Relaxed crystal structures

CeO (Fm-3m), relaxed in PBE:
{"group": "Fm-3m", "cell": {"a": 4.987}, "sites": [["Ce", "4a", 0, 0, 0], ["O", "4b", 0.5, 0.5, 0.5]]}

YO (Fm-3m), relaxed in PBE:
{"group": "Fm-3m", "cell": {"a": 4.823}, "sites": [["Y", "4a", 0, 0, 0], ["O", "4b", 0.5, 0.5, 0.5]]}
